Relaxed point defects in Y4Si2O7S3 (I41/amd)

Each is one defect in a periodic cell, named by the atoms that it adds and removes. Nearby atoms may have rearranged, and its site needn't be the most stable one. Unless it was free, the lattice is the bulk crystal's, which may come from another functional.

One O vacancy (O27S12Si8Y16, charge +2), loosely relaxed in r2SCAN:
63
Lattice="5.8368 5.8368 -6.819 5.8368 5.8368 6.819 5.8368 -5.8368 -6.819" pbc="T T T"
O 11.773 0.283 -11.731
O 10.133 -1.435 -9.725
Y 11.704 0.27 -9.119
Y 7.934 -0.843 -8.478
S 11.59 2.932 -8.512
Y 8.847 2.811 -8.056
Y 14.33 3.003 -8.039
O 16.128 4.606 -7.41
O 7.322 4.672 -7.378
O 7.243 1.18 -7.311
S 9.994 0.046 -6.86
S 13.263 5.601 -6.883
O 7.324 -1.326 -6.251
Si 5.49 -4.24 -5.769
O 9.003 2.931 -5.753
O 14.391 2.923 -5.727
Si 5.865 -1.445 -5.549
O 11.686 2.885 -5.425
S 5.859 2.911 -5.181
Y 7.862 0.897 -5.083
Y 7.843 4.845 -5.102
Y 15.511 4.913 -5.146
O 5.71 -2.917 -4.847
Si 10.242 2.931 -4.685
Si 13.133 2.897 -4.686
Y 11.742 5.994 -4.574
O 5.872 -0.196 -4.488
O 10.111 4.327 -3.867
O 10.082 1.555 -3.847
O 13.242 4.257 -3.815
S 3.147 -1.249 -3.39
S 8.787 -1.205 -3.439
S 14.533 7.012 -3.416
S 8.557 7.094 -3.441
O 4.232 1.524 -2.898
O 7.433 4.366 -2.876
O 7.467 1.479 -2.844
O 11.638 5.988 -2.287
Y 5.771 -0.173 -2.221
Si 7.299 2.924 -2.115
Si 4.42 2.964 -2.145
O 11.874 8.734 -1.952
Y 2.214 0.73 -1.87
Y 9.552 0.807 -1.686
Y 9.524 5.087 -1.731
O 5.852 2.905 -1.373
Si 11.667 7.282 -1.259
Si 11.733 10.229 -1.325
O 3.141 2.977 -1.123
O 8.595 2.955 -1.109
S 11.921 2.205 -0.879
O 10.172 7.212 -0.626
S 7.525 5.809 0.033
S 4.005 0.306 0.203
O 10.325 4.644 0.43
O 9.777 1.283 0.692
Y 3.28 3.015 1.178
Y 8.499 3.082 1.203
Y 9.724 6.782 1.64
S 5.892 2.946 1.797
Y 5.775 5.743 2.168
O 7.446 7.313 2.894
O 5.905 5.528 4.337

One O vacancy (O27S12Si8Y16, charge +1, atomic moments summing to 0.5 μB), loosely relaxed in r2SCAN:
63
Lattice="5.8368 5.8368 -6.819 5.8368 5.8368 6.819 5.8368 -5.8368 -6.819" pbc="T T T"
O 11.763 0.247 -11.508
S 8.823 1.157 -10.192
O 10.096 -1.481 -9.698
Y 11.626 0.282 -9.133
Y 7.857 -0.916 -8.465
S 11.549 2.985 -8.545
Y 8.778 2.904 -8.085
Y 14.307 2.935 -8.018
O 16.081 4.481 -7.43
O 7.265 1.146 -7.326
O 7.25 4.737 -7.324
S 10.001 -0.101 -6.793
S 13.314 5.709 -6.833
O 7.298 -1.34 -6.195
Si 5.79 -4.324 -5.812
O 8.995 2.912 -5.804
O 14.402 2.948 -5.715
Si 5.831 -1.445 -5.513
O 11.687 2.982 -5.448
Y 15.56 4.912 -5.157
Y 7.882 0.86 -5.081
S 5.881 2.883 -5.143
Y 7.845 4.85 -5.05
O 5.585 -2.944 -4.914
Si 10.231 2.906 -4.732
Si 13.128 2.934 -4.693
Y 11.685 5.958 -4.61
O 5.853 -0.222 -4.42
O 10.091 1.489 -3.962
O 10.039 4.286 -3.89
O 13.255 4.306 -3.847
S 8.675 7.083 -3.47
S 2.936 -1.186 -3.422
S 8.773 -1.235 -3.405
O 4.156 1.504 -2.887
O 7.521 1.499 -2.83
O 7.419 4.361 -2.809
O 11.65 6.02 -2.333
Y 5.761 -0.11 -2.155
Si 4.381 2.927 -2.125
Si 7.287 2.919 -2.059
O 11.987 8.749 -1.946
Y 2.046 0.874 -1.787
Y 9.596 0.834 -1.737
Y 9.57 5.015 -1.694
O 5.817 2.805 -1.374
S 11.718 2.689 -1.323
Si 11.698 7.285 -1.281
Si 11.701 10.225 -1.306
O 3.114 2.933 -1.077
O 8.538 2.955 -1.003
O 10.22 7.232 -0.627
S 7.522 6.025 -0.089
S 4.01 0.233 0.149
O 10.084 1.146 0.529
O 10.272 4.714 0.508
Y 3.325 3.026 1.211
Y 8.723 2.899 1.276
Y 9.701 6.781 1.661
S 5.975 2.895 1.765
Y 5.89 5.673 2.16
O 7.423 7.336 2.864
O 5.835 5.587 4.408

One S vacancy (O28S11Si8Y16, charge +2), loosely relaxed in r2SCAN:
63
Lattice="5.8368 5.8368 -6.819 5.8368 5.8368 6.819 5.8368 -5.8368 -6.819" pbc="T T T"
O 11.677 0.155 -11.372
S 8.728 1.226 -10.192
O 10.124 -1.539 -9.843
Y 11.676 0.17 -9.077
Y 7.825 -0.93 -8.528
S 11.675 2.918 -8.528
Y 8.928 2.919 -7.985
Y 14.417 2.919 -7.982
O 7.219 1.367 -7.218
O 7.221 4.475 -7.222
O 16.13 4.47 -7.222
S 9.986 -0.032 -6.869
O 7.29 -1.307 -6.276
O 8.912 2.92 -5.688
O 14.439 2.917 -5.687
Si 5.838 -4.371 -5.551
Si 5.838 -1.466 -5.55
O 11.676 2.917 -5.424
Y 8 0.757 -5.119
Y 8 5.08 -5.12
Y 15.352 5.079 -5.12
O 5.833 -2.919 -4.815
Si 10.223 2.919 -4.689
Si 13.129 2.918 -4.688
O 5.838 -0.154 -4.553
Y 11.68 6.032 -4.607
O 10.059 1.464 -3.966
O 10.061 4.373 -3.966
O 13.292 4.371 -3.963
S 2.886 -1.231 -3.371
S 8.793 -1.233 -3.377
S 8.794 7.069 -3.378
O 4.282 1.532 -3.02
O 7.393 1.532 -3.019
O 7.395 4.299 -3.022
Y 5.836 -0.174 -2.257
O 11.675 6.057 -2.278
Si 4.402 2.916 -2.184
Si 7.275 2.917 -2.182
O 11.679 8.755 -2.004
Y 1.988 0.929 -1.711
Y 9.687 0.929 -1.711
S 11.674 2.917 -1.716
Y 9.686 4.905 -1.71
O 5.838 2.917 -1.422
Si 11.674 7.32 -1.239
Si 11.676 10.191 -1.242
O 3.143 2.92 -1.141
O 8.533 2.916 -1.138
O 10.291 7.205 -0.4
S 7.528 0.026 -0.052
S 7.525 5.805 -0.054
S 4.151 0.039 -0.045
O 1.454 1.307 0.544
O 10.222 1.303 0.542
O 10.223 4.533 0.541
Y 3.118 2.918 1.186
Y 8.561 2.921 1.191
S 5.831 2.911 1.695
Y 9.511 6.591 1.7
Y 5.843 5.639 2.209
O 7.455 7.301 2.855
O 5.836 5.615 4.537

One Y vacancy (O28S12Si8Y15, charge -3), loosely relaxed in r2SCAN:
63
Lattice="5.8368 5.8368 -6.819 5.8368 5.8368 6.819 5.8368 -5.8368 -6.819" pbc="T T T"
O 11.673 0.113 -11.431
O 9.662 -1.668 -9.86
Y 7.85 -0.949 -8.567
S 11.69 3.013 -8.402
Y 9.015 2.786 -8.071
Y 14.345 2.806 -8.073
O 7.269 1.28 -7.354
O 7.258 4.586 -7.397
O 16.092 4.59 -7.397
S 9.873 -0.023 -6.741
O 7.242 -1.31 -6.26
O 8.992 2.957 -5.801
O 14.355 2.95 -5.802
Si 5.835 -4.382 -5.506
Si 5.84 -1.494 -5.475
O 11.672 2.529 -5.359
Y 7.834 0.91 -5.082
S 5.834 2.883 -5.105
Y 7.818 4.97 -5.113
Y 15.527 4.971 -5.111
O 5.841 -2.941 -4.733
Y 11.665 0.013 -4.749
Si 10.212 2.911 -4.712
Si 13.134 2.907 -4.713
Y 11.677 6.13 -4.586
O 5.839 -0.231 -4.434
O 10.244 4.378 -4.063
O 13.106 4.374 -4.062
O 9.867 1.544 -3.894
S 8.94 7.053 -3.482
S 14.398 7.054 -3.491
S 3.012 -1.228 -3.322
S 8.676 -1.226 -3.331
O 7.851 4.161 -3.044
O 4.256 1.442 -2.782
O 7.415 1.435 -2.78
O 11.672 6.016 -2.292
Si 4.359 2.944 -2.164
Si 7.315 2.939 -2.164
Y 5.829 -0.186 -2.117
O 11.668 8.739 -2.009
Y 2.045 0.905 -1.67
Y 9.63 0.908 -1.668
S 11.674 2.884 -1.74
Y 9.661 4.884 -1.749
O 5.837 3.152 -1.547
Si 11.67 7.291 -1.264
Si 11.675 10.226 -1.346
O 3.169 2.917 -1.019
O 8.505 2.911 -1.02
O 10.234 7.115 -0.535
S 7.553 0.086 0.043
S 4.122 0.1 0.055
S 7.642 5.787 0.095
O 1.437 1.363 0.55
O 10.233 1.369 0.551
O 10.276 4.528 0.558
Y 3.123 2.993 1.212
Y 8.547 3.01 1.213
S 5.831 3.078 1.689
Y 9.675 6.742 1.738
O 7.64 7.376 2.923
O 5.838 5.618 4.388

One Si vacancy (O28S12Si7Y16, charge -4), relaxed in r2SCAN:
63
Lattice="5.8368 5.8368 -6.819 5.8368 5.8368 6.819 5.8368 -5.8368 -6.819" pbc="T T T"
S 8.861 1.187 -10.107
O 9.886 -1.546 -9.596
Y 11.616 0.147 -9.1
S 11.734 2.867 -8.626
Y 7.85 -0.897 -8.536
Y 9.028 2.921 -7.975
Y 14.401 2.944 -8.033
O 7.279 4.395 -7.484
O 7.265 1.388 -7.416
O 16.124 4.515 -7.445
S 13.3 5.545 -6.964
S 10.042 5.582 -6.895
S 9.956 0.165 -6.841
O 7.183 -1.027 -6.335
O 8.948 2.938 -5.703
O 14.405 2.961 -5.747
Si 5.781 -1.304 -5.552
Y 8.007 -3.107 -5.527
O 11.669 2.843 -5.427
Y 7.673 4.996 -5.159
Y 15.668 5.066 -5.156
Y 7.843 0.968 -5.092
S 5.82 2.883 -5.092
O 5.854 -2.755 -4.933
Si 10.221 2.931 -4.673
Si 13.136 2.952 -4.714
Y 11.663 6.057 -4.715
O 5.813 -0.054 -4.488
O 5.844 5.794 -4.328
O 13.224 4.395 -3.985
O 10.016 1.513 -3.914
O 10.135 4.366 -3.942
S 8.739 -1.206 -3.454
S 8.857 7.039 -3.439
S 3.106 -1.186 -3.347
O 7.447 1.499 -2.775
O 7.59 4.313 -2.819
O 4.191 1.515 -2.738
O 11.695 6.054 -2.381
Y 5.798 -0.237 -2.236
O 11.594 8.73 -2.153
Si 4.335 2.927 -1.956
Si 7.315 2.93 -2.025
Y 9.651 4.935 -1.727
Y 2.047 0.84 -1.635
Y 9.655 0.874 -1.587
S 11.702 2.919 -1.615
O 5.838 3.046 -1.352
Si 11.676 7.323 -1.352
Si 11.689 10.168 -1.414
O 8.557 2.928 -0.964
O 3.127 2.911 -0.857
O 10.258 7.16 -0.581
S 7.54 6.03 -0.079
O 1.576 0.955 0.443
O 9.936 1.099 0.531
O 10.193 4.746 0.53
Y 9.065 2.813 1.317
S 6.214 2.914 1.679
Y 9.645 6.835 1.724
Y 5.831 5.637 2.089
O 7.515 7.354 2.853
O 5.877 5.597 4.376

One interstitial O atom (O29S12Si8Y16, charge -2), loosely relaxed in r2SCAN:
65
Lattice="5.8368 5.8368 -6.819 5.8368 5.8368 6.819 5.8368 -5.8368 -6.819" pbc="T T T"
O 11.671 0.241 -11.317
S 8.877 1.207 -10.23
O 10.133 -1.485 -9.661
Y 11.683 0.259 -9.029
Y 7.872 -0.843 -8.455
S 11.667 3.013 -8.54
Y 8.929 3.006 -8.081
Y 14.43 3.014 -8.092
O 7.514 1.419 -7.562
O 7.281 4.596 -7.353
O 16.067 4.615 -7.348
S 10.024 0.001 -6.808
O 5.834 0.268 -6.494
O 7.448 -1.397 -6.16
O 8.977 2.932 -5.755
O 14.367 2.93 -5.764
Si 5.836 -4.329 -5.563
Si 5.84 -1.333 -5.648
O 11.673 3.171 -5.4
Y 7.757 0.871 -5.25
S 5.831 2.942 -5.216
Y 7.829 4.943 -5.112
Y 15.514 4.946 -5.108
O 5.856 -2.865 -4.915
Si 10.216 2.958 -4.695
Si 13.132 2.957 -4.701
Y 11.673 5.943 -4.557
O 5.838 -0.374 -4.266
O 13.183 1.529 -3.956
O 10.169 1.532 -3.949
O 9.962 4.361 -3.896
O 13.388 4.358 -3.898
S 8.924 -1.166 -3.453
S 8.628 7.037 -3.408
O 4.119 1.513 -2.933
O 7.553 1.51 -2.937
O 7.378 4.347 -2.85
O 11.672 6.071 -2.3
Y 5.839 -0.047 -2.149
Si 4.374 2.904 -2.129
Si 7.3 2.901 -2.135
O 11.65 8.701 -1.85
Y 1.981 0.937 -1.726
Y 9.696 0.938 -1.722
S 11.678 3 -1.597
Y 9.642 4.986 -1.634
O 5.838 2.7 -1.434
Si 11.672 10.189 -1.245
O 3.145 2.927 -1.059
O 8.532 2.923 -1.068
Si 11.667 7.202 -1.038
O 9.98 7.24 -0.738
S 4.117 0.018 0.017
S 7.556 0.028 0.022
S 7.484 5.797 0.023
O 1.429 1.25 0.519
O 10.238 1.268 0.526
O 10.069 4.426 0.666
Y 3.072 2.858 1.249
Y 8.58 2.869 1.241
Y 9.743 6.698 1.572
S 5.828 2.855 1.749
Y 5.834 5.615 2.236
S 8.6 4.661 3.382
O 5.838 5.624 4.516

One interstitial S atom (O28S13Si8Y16, charge -2), loosely relaxed in r2SCAN:
65
Lattice="5.8368 5.8368 -6.819 5.8368 5.8368 6.819 5.8368 -5.8368 -6.819" pbc="T T T"
O 11.661 0.252 -11.207
S 8.984 1.223 -10.028
Y 11.567 0.237 -8.883
S 11.83 3.178 -8.635
Y 7.881 -0.931 -8.475
Y 14.453 3.028 -8.085
Y 8.968 3.092 -7.957
O 7.304 1.268 -7.372
O 7.247 4.611 -7.37
O 16.088 4.608 -7.378
S 13.436 5.845 -6.807
S 10.365 1.339 -6.623
O 7.306 -1.223 -6.24
O 14.361 2.943 -5.793
O 8.719 3.101 -5.589
Si 5.835 -4.359 -5.479
Si 5.878 -1.421 -5.489
O 11.692 3.456 -5.293
S 5.796 2.905 -5.156
Y 7.876 0.963 -5.135
Y 15.544 4.913 -5.06
Y 7.777 4.989 -4.989
O 5.879 -2.891 -4.797
Si 10.174 2.974 -4.787
Si 13.141 3.001 -4.703
Y 11.665 5.821 -4.628
O 5.881 -0.169 -4.427
O 13.16 1.529 -4.047
O 10.126 1.615 -3.895
O 9.912 4.38 -3.9
O 13.493 4.369 -3.884
S 8.989 -1.19 -3.584
S 8.734 7.063 -3.343
O 4.073 1.49 -2.88
O 7.659 1.494 -2.91
O 4.282 4.25 -2.89
O 7.322 4.333 -2.741
O 11.714 6.038 -2.359
Y 5.819 0.041 -2.159
Si 7.307 2.859 -2.088
Si 4.337 2.896 -1.986
O 11.669 8.758 -1.985
Y 1.944 0.875 -1.799
Y 9.71 0.956 -1.721
Y 9.652 4.941 -1.658
S 11.637 2.963 -1.632
O 5.861 2.401 -1.495
Si 11.706 7.287 -1.295
Si 11.673 10.227 -1.305
O 2.875 2.763 -1.193
O 8.53 2.915 -1.001
O 10.268 7.098 -0.562
S 4.532 4.51 -0.172
S 4.082 0.021 0.023
S 7.603 5.823 0.033
O 1.403 1.237 0.578
O 10.243 1.285 0.603
O 10.273 4.589 0.603
Y 3.125 2.769 1.173
Y 8.605 2.864 1.292
Y 9.649 6.76 1.696
S 5.989 2.675 1.855
Y 5.718 5.62 2.1
S 8.761 4.638 3.391
O 5.83 5.613 4.421

One interstitial S atom (O28S13Si8Y16, charge -1, atomic moments summing to 0.7 μB), loosely relaxed in r2SCAN:
65
Lattice="5.8368 5.8368 -6.819 5.8368 5.8368 6.819 5.8368 -5.8368 -6.819" pbc="T T T"
O 11.661 0.227 -11.266
S 8.933 1.215 -10.11
O 10.108 -1.542 -9.666
Y 11.662 0.237 -8.97
S 11.776 3.172 -8.616
Y 7.896 -0.917 -8.478
Y 14.429 3.021 -8.072
Y 8.956 3.085 -8.013
O 7.307 1.276 -7.372
O 7.253 4.599 -7.344
O 16.085 4.585 -7.35
S 10.369 -1.181 -6.775
S 10.321 1.157 -6.826
S 13.437 5.846 -6.805
O 7.313 -1.224 -6.243
O 14.35 2.932 -5.79
O 8.856 3.067 -5.625
Si 5.839 -4.359 -5.509
Si 5.888 -1.429 -5.482
O 11.647 3.342 -5.309
Y 7.888 0.955 -5.128
S 5.821 2.9 -5.119
Y 15.531 4.918 -5.076
Y 7.791 4.966 -5.036
O 5.899 -2.904 -4.8
Si 13.126 2.978 -4.706
Si 10.174 3.024 -4.643
Y 11.7 5.849 -4.639
O 5.883 -0.183 -4.418
O 13.173 1.522 -4.02
O 10.11 1.576 -3.933
O 13.462 4.357 -3.9
O 9.913 4.421 -3.842
S 8.938 -1.184 -3.504
S 8.642 7.06 -3.312
O 4.074 1.449 -2.945
O 7.624 1.504 -2.888
O 7.335 4.339 -2.766
O 11.717 6.05 -2.368
Y 5.853 0.014 -2.147
Si 4.335 2.844 -2.136
Si 7.289 2.882 -2.082
O 11.692 8.773 -1.987
Y 1.956 0.897 -1.753
Y 9.695 0.951 -1.704
S 11.661 2.969 -1.665
Y 9.657 4.969 -1.625
O 5.81 2.511 -1.481
Si 11.715 7.298 -1.307
Si 11.673 10.227 -1.275
O 3.009 2.798 -1.164
O 8.512 2.928 -0.998
O 10.279 7.11 -0.568
S 4.095 0.021 0.023
S 7.596 5.844 0.023
O 1.413 1.25 0.552
O 10.245 1.301 0.573
O 10.282 4.58 0.608
Y 3.114 2.776 1.227
Y 8.588 2.861 1.285
Y 9.655 6.731 1.66
S 5.939 2.678 1.843
Y 5.814 5.629 2.188
S 8.657 4.642 3.355
O 5.825 5.641 4.483

One interstitial Y atom (O28S12Si8Y17, charge +3), loosely relaxed in r2SCAN:
65
Lattice="5.8368 5.8368 -6.819 5.8368 5.8368 6.819 5.8368 -5.8368 -6.819" pbc="T T T"
O 11.671 0.167 -11.51
S 8.897 1.21 -10.174
Y 11.633 0.169 -9.319
S 11.444 3.047 -8.656
Y 7.763 -0.83 -8.504
Y 8.574 3.07 -8.189
Y 14.343 3.002 -8.085
O 7.235 1.235 -7.415
O 15.98 4.483 -7.384
O 7.217 4.683 -7.305
S 13.321 5.716 -6.887
S 9.913 -0.391 -6.812
O 7.126 -4.281 -6.464
Y 11.118 1.803 -6.499
O 7.121 -1.352 -6.305
O 14.309 2.947 -5.758
O 9.179 2.872 -5.749
Si 5.756 -4.342 -5.644
Si 5.726 -1.428 -5.493
S 5.857 2.859 -5.227
Y 15.494 4.912 -5.162
Y 7.852 0.906 -5.147
O 11.681 3.396 -5.123
Y 7.845 4.825 -5.109
O 5.508 -2.924 -4.862
Y 11.625 5.918 -4.715
Si 13.205 3.017 -4.56
O 5.795 -0.218 -4.398
O 10.211 1.349 -4.187
Si 10.316 3.007 -4.157
O 13.192 1.527 -3.972
O 9.758 4.521 -3.909
O 13.515 4.419 -3.844
S 8.873 -1.244 -3.506
S 8.401 7.116 -3.402
O 4.059 1.495 -2.97
O 7.604 1.544 -2.905
O 4.359 4.328 -2.945
O 7.314 4.342 -2.806
O 11.595 6.118 -2.435
Y 5.744 0.079 -2.152
Si 4.313 2.908 -2.199
Si 7.24 2.906 -2.065
S 11.304 2.997 -2.096
O 11.86 8.833 -1.983
Y 1.937 0.958 -1.756
Y 9.54 0.849 -1.732
Y 9.47 5.097 -1.688
O 5.75 2.606 -1.468
Si 11.631 7.332 -1.344
O 3.001 2.962 -1.218
Si 11.619 10.248 -1.187
O 8.419 2.984 -0.956
O 10.155 7.231 -0.671
S 4.008 0.119 -0.008
S 7.342 6.048 -0.038
O 10.175 1.246 0.424
O 10.164 4.694 0.523
Y 3.045 2.869 1.104
Y 8.656 2.85 1.252
S 5.858 2.719 1.619
Y 9.629 6.787 1.635
Y 5.802 5.227 2.452
S 8.492 4.67 3.297
O 5.758 5.683 4.597

One interstitial Y atom (O28S12Si8Y17, charge +2, atomic moments summing to 0.8 μB), loosely relaxed in r2SCAN:
65
Lattice="5.8368 5.8368 -6.819 5.8368 5.8368 6.819 5.8368 -5.8368 -6.819" pbc="T T T"
O 11.674 0.17 -11.51
S 8.904 1.199 -10.195
Y 11.644 0.196 -9.308
S 11.544 3.123 -8.683
Y 7.789 -0.832 -8.499
Y 8.618 3.08 -8.257
Y 14.298 2.99 -8.079
O 7.256 1.21 -7.386
O 15.982 4.482 -7.399
O 7.226 4.7 -7.299
S 13.328 5.749 -6.87
S 9.916 -0.506 -6.75
Y 10.912 1.814 -6.562
O 7.136 -4.278 -6.46
O 7.11 -1.373 -6.317
O 14.311 2.952 -5.754
Si 5.758 -4.347 -5.654
O 9.103 2.9 -5.58
Si 5.716 -1.433 -5.507
S 5.837 2.863 -5.251
O 11.65 3.363 -5.15
Y 15.489 4.901 -5.166
Y 7.848 0.89 -5.123
Y 7.866 4.829 -5.101
O 5.486 -2.929 -4.88
Y 11.637 5.913 -4.688
Si 13.169 2.997 -4.589
O 5.795 -0.218 -4.418
O 10.211 1.339 -4.167
Si 10.283 3.011 -4.157
O 13.48 4.399 -3.852
O 9.808 4.566 -3.886
S 8.844 -1.264 -3.492
S 8.409 7.126 -3.417
O 4.079 1.489 -2.973
O 7.582 1.538 -2.893
O 4.352 4.331 -2.938
O 7.307 4.337 -2.823
O 11.622 6.111 -2.408
Y 5.754 0.045 -2.151
Si 4.314 2.903 -2.201
Si 7.235 2.91 -2.065
S 11.3 2.995 -2.088
O 11.887 8.816 -1.959
Y 9.556 0.825 -1.76
Y 1.941 0.947 -1.747
Y 9.466 5.119 -1.687
O 5.747 2.615 -1.458
Si 11.653 7.325 -1.309
O 2.996 2.943 -1.227
Si 11.632 10.238 -1.186
O 8.412 2.997 -0.959
O 10.163 7.222 -0.665
S 7.322 6.133 -0.081
S 4.03 0.124 -0.002
O 10.187 1.231 0.403
O 10.155 4.695 0.511
Y 3.073 2.872 1.112
Y 8.653 2.822 1.238
Y 9.608 6.787 1.628
S 5.882 2.742 1.668
Y 5.848 5.334 2.394
O 7.375 7.364 2.868
S 8.515 4.675 3.249
O 5.776 5.664 4.58

One interstitial Si atom (O28S12Si9Y16, charge +4), loosely relaxed in r2SCAN:
65
Lattice="5.8368 5.8368 -6.819 5.8368 5.8368 6.819 5.8368 -5.8368 -6.819" pbc="T T T"
O 11.637 0.438 -10.795
Si 10.944 1.869 -10.49
O 9.892 -1.499 -9.645
S 11.522 2.664 -8.649
Y 7.871 -0.958 -8.474
Y 14.471 2.82 -8.05
Y 8.674 3.054 -7.936
O 16.025 4.355 -7.509
O 7.324 1.179 -7.311
O 7.189 4.706 -7.312
S 9.984 5.616 -6.855
S 13.34 5.812 -6.774
S 9.915 -0.154 -6.665
Si 5.877 -3.987 -6.463
O 7.2 -1.4 -6.251
O 14.365 2.946 -5.769
O 8.92 2.938 -5.715
Si 5.766 -1.35 -5.539
O 11.666 2.713 -5.438
Y 15.548 4.898 -5.177
Y 7.845 0.939 -5.059
Y 7.779 5.082 -5.056
O 5.568 -2.985 -5.003
S 5.851 3.037 -5.043
Si 10.202 2.892 -4.707
Si 13.122 2.941 -4.705
Y 11.581 5.998 -4.643
O 5.814 -0.154 -4.469
O 9.97 1.488 -3.901
O 10.188 4.282 -3.892
O 13.201 4.36 -3.929
S 14.719 7.237 -3.564
S 8.978 7.052 -3.467
S 3.029 -1.191 -3.404
S 8.447 -1.276 -3.324
O 4.298 1.465 -2.8
O 7.404 1.46 -2.815
O 7.619 4.348 -2.84
O 11.775 6.021 -2.34
Y 5.849 -0.18 -2.176
Si 4.365 2.911 -2.095
Si 7.348 2.908 -2.127
O 12.042 8.737 -1.965
Y 5.864 5.524 -1.845
Y 9.515 0.721 -1.736
Y 2.164 0.813 -1.715
Y 9.679 4.977 -1.747
S 11.661 2.784 -1.5
O 5.864 3.146 -1.435
Si 11.759 7.275 -1.286
Si 11.669 10.206 -1.336
O 8.585 2.876 -1.054
O 3.145 2.848 -1.012
O 10.307 7.191 -0.58
S 7.615 5.849 0.095
O 10.43 0.908 0.418
O 10.221 4.666 0.49
O 1.529 1.327 0.615
Y 8.344 3.192 1.129
Y 3.153 3.012 1.27
Y 9.701 6.855 1.74
S 5.827 2.992 1.786
Y 5.854 5.842 2.217
O 7.542 7.397 2.945
O 5.796 5.6 4.419

One interstitial Si atom (O28S12Si9Y16, charge +3, atomic moments summing to 0.6 μB), loosely relaxed in r2SCAN:
65
Lattice="5.8368 5.8368 -6.819 5.8368 5.8368 6.819 5.8368 -5.8368 -6.819" pbc="T T T"
O 11.671 0.367 -10.944
Si 10.917 1.724 -10.402
O 9.877 -1.491 -9.664
S 11.582 2.793 -8.676
Y 7.876 -0.945 -8.476
Y 14.441 2.836 -8.05
Y 8.709 3.038 -7.954
O 7.322 1.178 -7.313
O 7.199 4.688 -7.314
S 9.985 5.636 -6.845
S 13.355 5.812 -6.773
S 9.905 -0.137 -6.665
Si 5.867 -3.993 -6.421
O 7.189 -1.417 -6.22
O 14.369 2.945 -5.76
O 8.929 2.935 -5.725
Si 5.756 -1.397 -5.491
O 11.67 2.722 -5.444
Y 15.572 4.899 -5.183
Y 7.841 0.932 -5.056
Y 7.765 5.084 -5.06
O 5.542 -3.032 -4.96
S 5.855 3.002 -5.045
Si 10.207 2.9 -4.712
Si 13.121 2.945 -4.703
Y 11.597 6.01 -4.637
O 5.809 -0.185 -4.435
O 9.981 1.499 -3.901
O 10.198 4.287 -3.892
O 13.189 4.362 -3.925
S 14.645 7.235 -3.625
S 8.968 7.059 -3.459
S 2.972 -1.177 -3.399
S 8.515 -1.253 -3.341
O 7.641 4.35 -2.861
O 4.286 1.473 -2.799
O 7.414 1.471 -2.814
O 11.768 6.02 -2.333
Y 5.865 -0.174 -2.156
Si 4.366 2.928 -2.108
Si 7.345 2.927 -2.134
O 12.032 8.731 -1.972
Y 5.875 5.596 -1.852
Y 9.522 0.74 -1.74
Y 2.16 0.824 -1.71
Y 9.675 4.976 -1.738
S 11.66 2.793 -1.471
O 5.86 3.157 -1.451
Si 11.752 7.275 -1.281
Si 11.675 10.2 -1.335
O 8.58 2.887 -1.056
O 3.148 2.866 -1.017
O 10.197 10.18 -0.684
O 10.3 7.183 -0.577
S 7.622 5.853 0.108
O 10.422 0.898 0.382
O 10.227 4.653 0.513
O 1.536 1.331 0.597
Y 8.341 3.2 1.134
Y 3.151 3.014 1.264
Y 9.696 6.837 1.744
S 5.812 2.986 1.77
Y 5.857 5.821 2.217
O 7.53 7.407 2.956
O 5.798 5.604 4.431

O in place of one Y atom (O29S12Si8Y15, charge +1), loosely relaxed in r2SCAN:
64
Lattice="5.8368 5.8368 -6.819 5.8368 5.8368 6.819 5.8368 -5.8368 -6.819" pbc="T T T"
O 11.696 0.071 -11.392
O 9.648 -1.764 -9.843
O 11.053 3.344 -8.937
Y 7.84 -1.046 -8.623
S 11.807 0.516 -8.199
Y 8.885 2.91 -8.11
S 12.06 2.496 -8.017
O 7.291 1.283 -7.352
O 7.31 4.462 -7.415
O 16.133 4.604 -7.31
S 10.139 0.049 -6.981
S 9.997 5.74 -6.823
S 13.39 5.731 -6.839
O 7.311 -1.25 -6.275
O 14.348 2.75 -5.902
O 9.017 2.855 -5.818
Si 5.873 -4.448 -5.5
Si 5.869 -1.509 -5.53
O 11.688 2.355 -5.315
S 5.841 2.854 -5.095
Y 7.85 4.918 -5.09
Y 15.535 4.937 -5.053
Y 7.778 0.95 -5.038
O 5.976 -2.967 -4.8
Si 13.168 2.81 -4.765
Si 10.228 2.817 -4.723
Y 11.702 6.061 -4.634
O 5.851 -0.28 -4.43
O 10.312 4.287 -4.084
O 13.15 4.286 -4.133
O 9.857 1.458 -3.89
S 9.013 6.968 -3.461
S 8.77 -1.237 -3.414
S 14.39 6.982 -3.441
O 7.92 4.102 -3.024
O 4.32 1.391 -2.731
O 7.405 1.412 -2.738
O 11.72 5.964 -2.323
Y 5.847 -0.199 -2.137
Si 4.384 2.901 -2.102
Si 7.331 2.92 -2.121
O 11.475 8.685 -1.915
Y 9.818 4.717 -1.84
Y 2.097 0.857 -1.658
S 11.725 2.806 -1.719
Y 9.621 0.882 -1.62
O 5.859 3.2 -1.533
Y 8.979 8.727 -1.31
Si 11.693 10.186 -1.27
Si 11.679 7.185 -1.241
O 3.208 2.862 -0.95
O 8.485 2.928 -0.94
O 10.232 6.926 -0.507
O 1.468 1.226 0.539
O 10.25 1.319 0.587
O 10.239 4.482 0.575
Y 3.051 2.824 1.278
Y 8.623 2.804 1.294
S 5.836 3.108 1.578
Y 9.788 6.758 1.824
Y 5.797 5.725 2.338
O 7.686 7.279 2.878
S 8.58 4.622 3.301
O 5.831 5.604 4.5
